Relaxed structures from a DFT study of interstitial Mg in Al7BN8 (Cm)

They can include metastable forms and reference structures, such as a clean host or a free molecule. Learned potentials proposed many of the starting structures, and made any amorphous part.

A periodic cell (Al105B15MgN120, charge -1, atomic moments summing to 0.4 μB), relaxed in r2SCAN:
241
Lattice="9.7746 -9.1373 5.2844 -9.7746 -9.1373 -5.2844 4.8652 -9.1373 -10.5552" pbc="T T T"
Al 0.046 -22.861 -13.145
Al 0.039 -19.823 -13.137
N -1.873 -19.723 -13.086
Al -0.18 -16.911 -13.099
Al -4.826 -16.748 -13.141
N -1.996 -17.049 -13.022
N 0.452 -15.228 -12.524
Al -2.395 -15.228 -12.383
N 0.791 -21.341 -12.303
B -2.504 -18.327 -12.271
N 0.635 -18.304 -12.273
N -4.242 -15.228 -12.294
N 2.961 -21.333 -10.677
N -1.934 -18.306 -10.655
N -1.933 -12.149 -10.655
Al -4.875 -15.228 -10.577
N -1.791 -15.228 -10.592
Al 0.08 -15.227 -10.601
N 3.106 -24.365 -10.548
Al 0.111 -21.332 -10.545
Al -0.033 -18.301 -10.549
N 3.117 -18.29 -10.533
Al 4.896 -15.228 -10.495
Al -0.033 -12.154 -10.55
N 3.117 -12.164 -10.534
N 3.049 -15.227 -10.369
N 0.588 -16.769 -9.687
Al -2.409 -16.721 -9.677
Al -2.409 -13.734 -9.676
N 0.588 -13.685 -9.688
N 5.451 -25.905 -9.644
Al 2.484 -22.877 -9.649
N 5.45 -22.826 -9.643
N 0.598 -19.787 -9.641
Al 2.48 -19.782 -9.645
N 5.484 -19.837 -9.637
Al 2.485 -16.802 -9.605
N 5.517 -16.755 -9.632
N -4.289 -16.734 -9.646
N -4.289 -13.722 -9.645
Al 2.485 -13.651 -9.606
N 5.516 -13.701 -9.632
N 0.599 -10.667 -9.642
Al 2.48 -10.672 -9.646
N 5.484 -10.62 -9.638
Al 4.948 -22.844 -7.855
Al 0.056 -19.819 -7.863
Al 4.925 -19.773 -7.863
Al 9.814 -19.77 -7.853
Al 4.937 -16.769 -7.866
Al 0.051 -16.738 -7.892
Al 9.821 -16.731 -7.861
Al -4.819 -13.691 -7.862
Al 0.051 -13.717 -7.892
Al 4.937 -13.687 -7.866
Al 4.925 -10.683 -7.863
Al -4.818 -10.649 -7.853
Al 0.056 -10.636 -7.865
N 3.033 -22.964 -7.807
Al 9.595 -22.682 -7.815
N 7.902 -19.869 -7.801
N 3.015 -19.679 -7.804
N 3.013 -16.917 -7.769
N -1.862 -16.624 -7.823
N 7.909 -16.609 -7.803
N -1.861 -13.832 -7.823
N 7.909 -13.844 -7.804
N 3.013 -13.538 -7.769
N -6.726 -10.759 -7.793
N 3.016 -10.778 -7.805
N -1.86 -10.521 -7.806
N 3.034 -7.492 -7.807
N 7.779 -22.544 -7.737
N 0.646 -21.325 -6.998
Al 2.49 -21.323 -6.979
N 5.649 -21.279 -6.997
B 7.27 -21.266 -6.986
N 10.41 -21.288 -6.989
N 0.793 -18.274 -7.035
B 2.442 -18.271 -7.003
N 5.524 -18.269 -6.992
N 10.567 -18.252 -7.019
Al 7.364 -18.248 -6.985
N -4.068 -15.229 -7.027
B -2.443 -15.228 -7.017
N 0.643 -15.228 -7.028
Al 2.483 -15.228 -7.005
N 5.68 -15.228 -7.033
B 7.331 -15.227 -7.018
N 10.411 -15.228 -6.998
N -4.23 -12.17 -7.003
Al -2.39 -12.176 -7.004
N 0.793 -12.181 -7.035
B 2.442 -12.185 -7.003
N 5.523 -12.187 -6.992
Al 7.363 -12.207 -6.984
B -7.302 -12.123 -6.976
N 5.65 -9.177 -6.997
N -4.084 -9.102 -7.005
B -2.426 -9.114 -6.994
N 0.647 -9.131 -6.999
Al 2.49 -9.134 -6.98
N 2.955 -18.287 -5.4
N 12.737 -18.26 -5.394
N -1.918 -15.228 -5.421
N 7.853 -15.228 -5.413
N 2.956 -12.168 -5.4
N -6.763 -12.148 -5.397
N -1.933 -9.102 -5.446
N 3.013 -6.091 -5.419
N 3.134 -21.302 -5.253
Al 0.107 -18.282 -5.277
Al 4.856 -18.272 -5.282
N 8.009 -18.265 -5.263
Al 9.886 -18.26 -5.261
Al -0.02 -15.228 -5.307
N 3.113 -15.228 -5.277
Al 4.991 -15.228 -5.279
Al 9.755 -15.227 -5.281
Al -4.875 -12.156 -5.282
N -1.77 -12.17 -5.271
Al 0.107 -12.173 -5.277
Al 4.856 -12.184 -5.282
N 8.009 -12.19 -5.263
N 3.134 -9.154 -5.255
Al -0.018 -9.109 -5.28
Al 0.219 -6.09 -5.293
Al 5 -21.297 -5.243
Al 5 -9.159 -5.243
N -6.627 -9.074 -5.239
Al -4.75 -9.09 -5.248
N 0.585 -19.829 -4.361
Al 2.475 -19.83 -4.354
Al 7.366 -19.743 -4.354
Al -2.398 -16.785 -4.384
N 5.487 -16.77 -4.379
Al 7.369 -16.777 -4.382
N 0.591 -16.729 -4.388
Al 2.471 -16.726 -4.398
N 10.375 -16.72 -4.363
Al 12.258 -16.716 -4.365
N -4.282 -13.674 -4.372
Al -2.398 -13.67 -4.384
N 0.591 -13.726 -4.388
Al 2.471 -13.729 -4.399
N 5.487 -13.686 -4.378
Al 7.369 -13.678 -4.382
N 10.375 -13.734 -4.361
Al -2.379 -10.661 -4.374
Al 7.366 -10.712 -4.354
Al -7.273 -10.594 -4.368
N -4.266 -10.639 -4.357
N 0.585 -10.625 -4.362
Al 2.475 -10.625 -4.355
N 0.695 -7.636 -4.4
Al 2.548 -7.64 -4.384
N 0.695 -4.545 -4.399
Al 2.549 -4.542 -4.384
N 5.487 -19.748 -4.344
N 5.487 -10.707 -4.343
Al -7.315 -7.555 -4.336
Al -2.312 -7.499 -4.348
N -4.34 -7.447 -4.285
B -3.765 -6.091 -3.458
N -1.626 -7.918 -2.694
N -1.626 -4.264 -2.694
N 7.918 -16.871 -2.55
Al 0.052 -16.762 -2.608
Al 9.841 -16.756 -2.585
Al 4.941 -16.738 -2.613
N 3.025 -16.631 -2.574
N 3.025 -13.825 -2.576
Al 0.052 -13.694 -2.607
Al 4.941 -13.718 -2.613
Al 9.841 -13.699 -2.584
N 7.918 -13.585 -2.551
Al 0.063 -10.686 -2.576
Al 4.956 -10.668 -2.568
Al 0.188 -7.696 -2.622
Al 4.955 -7.628 -2.579
Al 0.188 -4.485 -2.621
N -1.857 -16.856 -2.543
N -1.858 -13.599 -2.543
N -1.859 -10.889 -2.514
N 7.914 -10.798 -2.522
N 3.048 -10.56 -2.509
N 3.043 -7.731 -2.522
N 3.044 -4.45 -2.521
N 0.78 -15.228 -1.788
B 2.411 -15.227 -1.797
N 10.63 -15.228 -1.771
B -2.422 -12.204 -1.755
Mg -2.164 -6.091 -1.847
N 0.661 -18.254 -1.721
Al 2.503 -18.243 -1.694
Al -2.39 -15.227 -1.717
N 5.54 -15.229 -1.731
Al 7.399 -15.228 -1.732
B 12.24 -15.228 -1.748
N 0.661 -12.201 -1.722
Al 2.503 -12.213 -1.694
N 5.691 -12.216 -1.721
B 7.349 -12.204 -1.709
Al -2.367 -9.246 -1.72
N 0.889 -9.189 -1.717
B 2.472 -9.196 -1.692
N 5.545 -9.148 -1.719
Al 7.385 -9.143 -1.719
N 0.597 -6.091 -1.728
Al 2.477 -6.09 -1.71
N 0.89 -2.991 -1.716
Al -2.366 -2.934 -1.722
N 2.884 -15.227 -0.293
N 7.842 -12.217 -0.161
Al 4.706 -15.228 -0.12
N 8.143 -15.228 -0.079
N 3.012 -9.17 -0.114
Al -0.007 -18.264 -0.005
Al 0.116 -15.228 -0.005
Al -0.008 -12.193 -0.005
N 3.147 -12.245 0.046
Al 5.024 -12.229 0.036
Al 9.756 -12.208 0.005
Al 4.899 -9.163 0.002
Al 0.136 -9.149 0.017
N 8.004 -9.148 0.014
N 3.128 -6.091 0.015
Al 5.008 -6.091 0.01
Al 0.136 -3.033 0.016
Al 2.458 -13.763 0.949
Al 7.462 -13.819 0.936
Al 2.502 -10.724 0.917
N 5.509 -10.679 0.927
Al 7.396 -10.658 0.91
Al 2.519 -7.601 0.905
N 5.493 -7.645 0.912
Al 2.518 -4.58 0.905
N 5.435 -13.871 0.999
Al 9.838 -10.632 2.708
N 7.917 -10.429 2.769
B 7.353 -9.114 3.528

A periodic cell (Al105B15MgN120, charge +1, atomic moments summing to 0.6 μB), relaxed in r2SCAN:
241
Lattice="9.7746 -9.1373 5.2844 -9.7746 -9.1373 -5.2844 4.8652 -9.1373 -10.5552" pbc="T T T"
Al 0.042 -22.865 -13.141
Al 0.039 -19.829 -13.132
N -1.88 -19.677 -13.084
N -1.985 -16.913 -13.097
Al -0.16 -16.929 -13.083
Al -4.858 -16.746 -13.136
N 0.49 -15.229 -12.534
N 0.79 -21.341 -12.3
B -2.513 -18.306 -12.276
N 0.632 -18.314 -12.265
N -4.266 -15.229 -12.284
Al -2.44 -15.229 -12.269
N 2.944 -21.332 -10.68
N -1.939 -18.278 -10.692
N -1.939 -12.179 -10.692
Al 4.832 -21.323 -10.563
Al -4.908 -15.228 -10.561
N -1.78 -15.228 -10.556
Al 0.089 -15.228 -10.565
N 3.09 -24.366 -10.541
Al 0.105 -21.331 -10.543
Al -0.035 -18.299 -10.543
N 3.113 -18.287 -10.534
Al 4.895 -15.229 -10.474
Al -0.034 -12.157 -10.542
N 3.112 -12.17 -10.534
N 3.046 -15.228 -10.336
N 0.59 -16.775 -9.678
Al -2.42 -16.722 -9.652
Al -2.42 -13.734 -9.652
N 0.59 -13.682 -9.678
N 5.43 -25.91 -9.641
Al 2.462 -22.877 -9.648
N 5.431 -22.823 -9.641
N 0.589 -19.783 -9.639
Al 2.471 -19.777 -9.642
N 5.481 -19.842 -9.639
Al 2.489 -16.809 -9.581
N 5.513 -16.759 -9.624
N -4.299 -16.73 -9.642
N -4.298 -13.726 -9.642
N 5.513 -13.699 -9.624
Al 2.489 -13.648 -9.581
N 0.589 -10.673 -9.639
Al 2.471 -10.68 -9.642
N 5.481 -10.616 -9.639
Al 4.917 -22.849 -7.852
Al 0.051 -19.811 -7.863
Al 4.923 -19.78 -7.863
Al 4.939 -16.773 -7.856
Al 0.052 -16.736 -7.878
Al 9.816 -16.73 -7.857
Al -4.833 -13.694 -7.856
Al 0.052 -13.72 -7.878
Al 4.938 -13.685 -7.857
Al -4.822 -10.661 -7.859
Al 4.923 -10.678 -7.863
Al 0.051 -10.646 -7.863
N 3.012 -22.967 -7.805
N 7.79 -22.681 -7.812
Al 9.615 -22.665 -7.799
N 7.895 -19.918 -7.8
Al 9.814 -19.766 -7.848
N 3.015 -19.679 -7.802
N 3.016 -16.918 -7.751
N -1.863 -16.628 -7.816
N 7.907 -16.625 -7.799
N -1.863 -13.829 -7.816
N 7.907 -13.833 -7.799
N 3.016 -13.54 -7.751
N -6.731 -10.765 -7.8
N 3.015 -10.779 -7.802
N -1.868 -10.531 -7.817
N 3.011 -7.49 -7.805
N 0.64 -21.321 -7.007
Al 2.48 -21.319 -6.983
N 5.661 -21.303 -7.007
B 7.262 -21.289 -6.992
N 10.407 -21.281 -6.98
N 0.796 -18.273 -7.028
B 2.439 -18.271 -6.991
N 5.523 -18.281 -6.991
Al 7.36 -18.266 -6.983
N 10.565 -18.253 -7.015
N -4.074 -15.228 -7.022
B -2.446 -15.228 -7.006
N 0.645 -15.228 -7.014
Al 2.487 -15.229 -6.986
N 5.683 -15.229 -7.026
B 7.319 -15.229 -7.007
N 10.404 -15.229 -6.994
N -4.236 -12.174 -6.999
Al -2.395 -12.181 -6.995
N 0.796 -12.184 -7.028
B 2.439 -12.186 -6.991
N 5.522 -12.177 -6.991
Al 7.359 -12.192 -6.983
B -7.31 -12.148 -6.987
N 5.66 -9.154 -7.007
N -4.08 -9.108 -7.007
B -2.432 -9.136 -7.018
N 0.64 -9.136 -7.006
Al 2.48 -9.138 -6.983
N -1.925 -9.143 -5.458
N 2.956 -18.284 -5.386
N 12.719 -18.262 -5.396
N -1.918 -15.228 -5.414
N 7.844 -15.229 -5.41
N -6.77 -12.158 -5.398
N 2.955 -12.173 -5.386
N 2.982 -6.091 -5.415
N 3.124 -21.309 -5.258
Al 0.112 -18.272 -5.27
Al 4.854 -18.278 -5.282
N 8.005 -18.274 -5.263
Al 9.88 -18.263 -5.258
Al 14.607 -18.273 -5.279
Al -0.018 -15.229 -5.295
N 3.118 -15.228 -5.256
Al 4.994 -15.228 -5.273
Al 9.743 -15.228 -5.281
Al -4.88 -12.166 -5.28
N -1.765 -12.183 -5.267
Al 0.112 -12.185 -5.27
Al 4.854 -12.179 -5.282
N 8.005 -12.183 -5.263
Al -4.74 -9.117 -5.257
Al -0.003 -9.136 -5.289
N 3.124 -9.148 -5.258
Al 0.184 -6.091 -5.281
Al 4.99 -21.307 -5.247
N -6.611 -9.102 -5.249
Al 4.99 -9.15 -5.246
N 0.587 -19.821 -4.359
Al 2.476 -19.831 -4.358
Al 7.361 -19.757 -4.37
Al -2.401 -16.78 -4.377
N 5.484 -16.777 -4.375
Al 7.367 -16.781 -4.382
N 0.596 -16.725 -4.369
Al 2.474 -16.721 -4.378
N 10.36 -16.722 -4.36
Al 12.237 -16.717 -4.364
N -4.284 -13.675 -4.365
Al -2.401 -13.677 -4.377
N 0.596 -13.732 -4.369
Al 2.474 -13.736 -4.378
N 5.484 -13.68 -4.375
Al 7.367 -13.675 -4.382
N 10.359 -13.735 -4.36
Al -2.376 -10.691 -4.366
N 5.485 -10.696 -4.35
Al 7.361 -10.7 -4.37
Al -7.279 -10.619 -4.373
N 0.587 -10.636 -4.358
Al 2.476 -10.626 -4.358
Al -7.361 -7.655 -4.384
Al -2.275 -7.604 -4.405
N 0.657 -7.642 -4.399
Al 2.519 -7.644 -4.381
N 0.657 -4.54 -4.399
Al 2.519 -4.538 -4.381
N 5.485 -19.761 -4.35
N -4.264 -10.645 -4.35
N -4.278 -7.422 -4.268
B -3.884 -6.091 -3.455
N -1.685 -7.867 -2.698
N -1.685 -4.315 -2.698
Al 0.054 -16.76 -2.593
Al 9.831 -16.762 -2.586
Al 4.943 -16.745 -2.616
Al 0.054 -13.698 -2.593
Al 4.942 -13.712 -2.616
Al 9.831 -13.695 -2.586
Al 0.065 -10.693 -2.575
Al 4.953 -10.658 -2.575
Al 0.155 -7.691 -2.618
Al 4.941 -7.625 -2.572
Al 0.156 -4.492 -2.618
N -1.856 -16.856 -2.532
N 7.91 -16.876 -2.539
N 3.026 -16.615 -2.526
N 3.025 -13.842 -2.526
N -1.855 -13.601 -2.532
N 7.909 -13.581 -2.539
N -1.856 -10.88 -2.512
N 7.907 -10.788 -2.532
N 3.043 -10.555 -2.515
N 3.02 -7.74 -2.517
N 3.021 -4.443 -2.517
B 2.407 -15.229 -1.755
N 10.594 -15.229 -1.759
Mg -2.159 -6.091 -1.777
N 0.662 -18.255 -1.711
Al 2.501 -18.263 -1.702
Al -2.401 -15.228 -1.712
N 0.801 -15.229 -1.749
N 5.536 -15.229 -1.743
Al 7.393 -15.228 -1.728
B 12.215 -15.229 -1.734
B -2.431 -12.209 -1.742
N 0.662 -12.203 -1.71
Al 2.501 -12.195 -1.702
N 5.695 -12.212 -1.723
B 7.342 -12.183 -1.734
Al -2.369 -9.242 -1.719
N 0.868 -9.184 -1.722
B 2.465 -9.172 -1.702
N 5.538 -9.145 -1.715
Al 7.379 -9.138 -1.71
N 0.57 -6.092 -1.722
Al 2.457 -6.091 -1.703
N 0.868 -2.999 -1.722
Al -2.369 -2.94 -1.719
N 7.85 -12.177 -0.174
N 2.904 -15.229 -0.118
Al 4.734 -15.229 -0.141
N 3.005 -9.162 -0.114
Al 0.086 -15.229 0.006
N 8.072 -15.228 -0.023
N 3.164 -12.219 0.036
Al 5.035 -12.204 0.027
Al 9.772 -12.183 -0.005
Al 4.894 -9.154 0.004
Al 0.133 -9.147 0.02
N 8.009 -9.136 0.018
N 3.12 -6.091 0.016
Al 5.002 -6.091 0.015
Al 0.132 -3.036 0.019
Al 2.413 -13.666 0.9
Al 7.5 -13.715 0.879
Al 2.495 -10.702 0.911
N 5.51 -10.675 0.934
Al 7.398 -10.628 0.918
Al 2.514 -7.598 0.912
N 5.491 -7.645 0.919
Al 2.514 -4.585 0.912
N 5.497 -13.898 1.017
Al 9.839 -10.628 2.709
N 7.918 -10.439 2.771
B 7.343 -9.11 3.542

A periodic cell (Al42B6MgN48, charge +2), relaxed in r2SCAN:
97
Lattice="9.7657 0 0.0055 4.8829 -9.1373 0.0027 -0.0177 0 -10.5579" pbc="T T T"
Al 5.053 -6.129 -10.533
Al 9.79 -6.137 -10.542
N 12.951 -6.112 -10.511
Al 4.914 -3.109 -10.52
N 8.053 -3.132 -10.54
Al 9.926 -3.122 -10.549
N 3.203 -0.088 -10.48
Al 5.08 -0.018 -10.479
Al 7.634 -1.51 -9.87
Al 7.424 -4.678 -9.695
Al 2.541 -4.625 -9.656
N 10.457 -4.633 -9.655
Al 2.412 -1.547 -9.685
N 5.538 -7.659 -9.596
Al 7.416 -7.702 -9.617
N 10.399 -7.619 -9.57
Al 12.282 -7.565 -9.609
N 5.537 -4.584 -9.617
N 10.291 -1.524 -9.648
N 5.647 -1.635 -9.39
B 6.415 -2.064 -8.13
N 8.094 -4.889 -7.998
N 7.803 -1.533 -7.969
Al 9.923 -4.706 -7.898
Al 4.917 -4.605 -7.88
N 7.905 -7.883 -7.756
Al 4.956 -7.588 -7.834
Al 9.824 -7.61 -7.807
N 12.82 -7.48 -7.771
N 3.015 -4.708 -7.783
N 2.77 -1.463 -7.796
Al 9.894 -1.526 -7.844
Al 4.537 -1.322 -7.731
N 5.611 -2.882 -7.168
N 5.646 -9.129 -6.973
Al 7.406 -6.232 -6.976
N 5.565 -6.066 -6.978
N 10.652 -6.144 -6.957
B 2.372 -0.004 -6.96
N 5.504 -0.005 -6.954
Al 12.239 -9.053 -6.937
B 12.25 -6.133 -6.949
Al 2.39 -3.132 -6.935
N 10.246 -3.106 -6.936
Mg 7.804 -3.319 -6.829
N 12.801 -6.125 -5.379
N 2.997 -0.037 -5.395
Al 4.922 -6.107 -5.253
N 3.161 -3.066 -5.267
Al 9.78 -9.135 -5.201
N 8.047 -6.117 -5.239
Al 9.934 -6.11 -5.21
Al 5.049 -3.034 -5.233
Al 0.134 -0.018 -5.209
N 8.02 -0.045 -5.241
Al 9.836 -3.074 -5.076
N 8.004 -3.083 -4.906
N 5.53 -4.592 -4.352
N 10.423 -7.66 -4.314
Al 12.302 -7.66 -4.337
N 5.534 -7.604 -4.343
Al 7.413 -7.62 -4.338
Al 2.577 -4.579 -4.334
N 10.483 -4.603 -4.298
Al 2.547 -1.571 -4.334
N 5.524 -1.505 -4.322
N 10.455 -1.531 -4.302
Al 7.419 -4.678 -4.229
Al 7.415 -1.491 -4.234
Al 5.012 -7.643 -2.565
N 12.856 -7.763 -2.513
N 7.979 -7.552 -2.51
Al 9.888 -7.64 -2.537
Al 5.005 -4.577 -2.549
Al 9.9 -4.637 -2.539
N 3.102 -4.459 -2.49
N 3.092 -1.695 -2.494
Al 4.995 -1.562 -2.537
Al 9.898 -1.52 -2.532
N 7.975 -4.799 -2.438
N 7.974 -1.372 -2.421
B 12.293 -9.129 -1.708
B 7.407 -6.156 -1.69
N 5.755 -6.118 -1.725
N 10.493 -6.141 -1.678
Al 12.328 -6.12 -1.681
B 2.515 -3.077 -1.729
N 5.605 -3.059 -1.664
Al 7.447 -3.105 -1.718
N 10.645 -3.075 -1.723
N 0.739 -0.009 -1.689
Al 2.579 -0.04 -1.683
N 5.755 -0.041 -1.674
N 12.808 -9.063 -0.146
N 7.913 -6.201 -0.148
N 3.043 -3.058 -0.088
Al 4.939 -9.097 -0.005

A periodic cell (Al42B6MgN48, charge +2), relaxed in r2SCAN:
97
Lattice="9.7657 0 0.0055 4.8829 -9.1373 0.0027 -0.0177 0 -10.5579" pbc="T T T"
Al 4.862 -9.085 -10.503
N 7.996 -9.123 -10.531
N 8.033 -2.986 -10.528
Al 9.899 -2.992 -10.512
Al 4.974 -0.011 -10.536
N 12.944 -6.099 -10.411
Al 7.483 -7.52 -9.824
N 10.256 -7.566 -9.655
Al 12.088 -7.629 -9.657
Al 2.498 -4.472 -9.694
N 5.58 -4.539 -9.664
Al 7.446 -4.491 -9.67
N 5.531 -7.569 -9.581
N 10.388 -4.559 -9.607
Al 2.489 -1.458 -9.614
N 5.466 -1.538 -9.594
Al 7.364 -1.532 -9.613
N 10.385 -1.449 -9.591
Mg 4.022 -6.254 -8.401
N 7.873 -7.324 -8
N 3.312 -4.356 -8.029
Al 9.737 -7.579 -7.863
Al 5.187 -4.293 -7.871
Al 6.037 -7.715 -7.792
Al 9.858 -4.521 -7.829
N 7.941 -4.274 -7.792
N 7.94 -1.578 -7.766
Al 4.943 -1.452 -7.815
Al 9.831 -1.55 -7.833
N 12.485 -7.485 -7.73
N 3.036 -1.376 -7.699
N 5.558 -6.032 -7.05
N 10.344 -9.076 -6.962
Al 7.448 -5.838 -6.957
Al 2.546 -3.093 -6.975
N 10.466 -3.044 -6.96
N 10.491 -6.088 -6.923
N 5.795 -2.886 -6.929
B 7.399 -2.916 -6.947
N 0.928 -0.14 -6.885
Al 7.323 -0.004 -6.937
B 11.93 -6.478 -6.738
B 2.396 -0.467 -6.684
N 12.674 -6.164 -5.404
N 7.899 -3.019 -5.368
Al 4.849 -6.103 -5.323
N 2.983 -0.082 -5.339
N 7.979 -6.079 -5.234
Al 9.832 -6.079 -5.157
N 3.134 -3.076 -5.23
Al 5.008 -3.021 -5.217
Al 9.788 -3.041 -5.238
Al 0.076 -0.014 -5.196
Al 4.884 -0.01 -5.23
N 7.984 0.001 -5.222
N 5.476 -7.584 -4.382
Al 7.353 -7.586 -4.358
N 5.474 -4.604 -4.391
Al 7.363 -4.571 -4.351
Al 12.228 -7.682 -4.278
N 10.351 -7.64 -4.315
Al 2.485 -4.565 -4.341
N 10.386 -4.538 -4.322
Al 2.482 -1.621 -4.282
N 5.507 -1.493 -4.316
Al 7.383 -1.494 -4.32
N 10.375 -1.544 -4.301
Al 4.96 -7.615 -2.59
Al 4.956 -4.53 -2.604
N 12.814 -7.729 -2.468
Al 9.841 -7.588 -2.535
N 7.928 -7.476 -2.53
N 7.939 -4.657 -2.541
N 3.055 -4.45 -2.499
Al 9.865 -4.547 -2.549
N 3.049 -1.64 -2.493
Al 4.968 -1.52 -2.549
Al 9.833 -1.485 -2.525
N 7.924 -1.364 -2.482
N 5.732 -6.067 -1.807
B 7.379 -6.028 -1.782
N 5.538 -9.099 -1.672
Al 7.377 -9.126 -1.703
N 10.595 -9.125 -1.705
B 12.224 -9.136 -1.689
N 10.468 -6.068 -1.697
B 2.467 -2.992 -1.698
N 5.558 -3.039 -1.708
Al 7.397 -3.021 -1.69
N 10.602 -3.014 -1.704
Al 12.307 -6.079 -1.645
N 7.898 -5.996 -0.235
N 2.995 -2.982 -0.162
N 12.738 -9.117 -0.072
Al 5.144 -6.052 -0.078
Al 9.783 -6.03 -0.012
Al 4.895 -3.033 0.003

A periodic cell (Al42B6MgN48, charge +2), relaxed in HSE06:
97
Lattice="9.7657 0 0.0055 4.8829 -9.1373 0.0027 -0.0177 0 -10.5579" pbc="T T T"
Al 9.86 -9.125 -10.535
N 12.918 -6.151 -10.526
Al 5.019 -6.146 -10.516
Al 9.744 -0.052 -10.501
N 3.114 -0.015 -10.534
N 8.061 -3.039 -10.415
Al 2.604 -1.619 -9.83
Al 7.382 -4.667 -9.694
Al 2.564 -4.646 -9.673
N 10.464 -4.598 -9.663
N 5.373 -1.571 -9.659
Al 7.204 -1.51 -9.661
N 5.5 -7.687 -9.591
Al 7.371 -7.681 -9.612
N 10.348 -7.597 -9.591
Al 12.247 -7.603 -9.61
N 5.505 -4.577 -9.61
N 10.415 -1.566 -9.579
Mg 8.905 -2.886 -8.396
N 8.197 -4.788 -8.03
N 2.993 -1.821 -8.006
Al 10.073 -4.846 -7.87
Al 4.857 -1.559 -7.866
Al 9.827 -7.683 -7.811
Al 4.948 -7.586 -7.834
N 12.82 -7.556 -7.759
N 3.055 -4.872 -7.792
Al 4.975 -4.617 -7.832
Al 1.159 -1.423 -7.795
N 7.918 -7.767 -7.692
N 7.598 -1.659 -7.729
N 5.585 -6.091 -6.963
Al 7.429 -6.046 -6.972
Al 2.567 -3.305 -6.96
N 10.443 -3.105 -7.047
N 5.462 -0.06 -6.967
Al 12.206 -9.134 -6.933
N 5.816 -8.995 -6.881
N 10.683 -6.249 -6.927
B 12.282 -6.222 -6.945
N 5.609 -3.048 -6.924
B 7.278 -8.668 -6.679
B 7.044 -2.658 -6.738
N 12.779 -6.119 -5.371
N 7.787 -2.972 -5.41
N 7.864 -9.054 -5.34
Al 9.73 -3.034 -5.322
Al 4.96 -9.122 -5.193
Al 9.766 -9.126 -5.229
Al 4.903 -6.096 -5.243
N 8.017 -6.059 -5.227
Al 9.893 -6.116 -5.215
N 3.096 -3.058 -5.238
Al 4.95 -3.057 -5.159
N 7.984 0 -5.222
Al 2.479 -4.566 -4.353
N 10.355 -4.532 -4.388
Al 2.468 -1.553 -4.361
N 10.357 -1.553 -4.378
N 5.49 -7.591 -4.302
N 10.388 -7.643 -4.313
Al 12.265 -7.644 -4.317
Al 7.364 -7.513 -4.278
N 5.5 -4.599 -4.324
Al 7.365 -4.572 -4.337
N 5.466 -1.494 -4.316
Al 7.345 -1.453 -4.279
Al 4.982 -4.59 -2.55
Al 9.838 -4.607 -2.6
Al 9.844 -1.522 -2.585
N 12.804 -7.78 -2.477
Al 4.949 -7.651 -2.526
Al 9.851 -7.617 -2.545
N 7.93 -7.493 -2.488
N 7.934 -4.694 -2.494
N 3.054 -4.475 -2.541
N 3.041 -1.667 -2.53
Al 4.958 -1.549 -2.536
N 7.93 -1.403 -2.466
B 2.497 -3.109 -1.786
N 10.62 -3.069 -1.803
N 5.724 -6.121 -1.707
B 7.351 -6.145 -1.697
N 10.442 -6.097 -1.705
Al 12.28 -6.117 -1.687
N 5.587 -3.068 -1.7
N 0.656 -0.037 -1.675
Al 2.495 -0.011 -1.705
N 5.718 -0.011 -1.708
B 7.342 -0.002 -1.691
Al 7.425 -3.058 -1.648
N 7.875 -6.157 -0.166
N 3.013 -3.142 -0.245
Al 10.031 -3.084 -0.075
N 7.851 -0.021 -0.079
Al 9.775 -6.104 0.006
Al 4.899 -3.108 -0.017
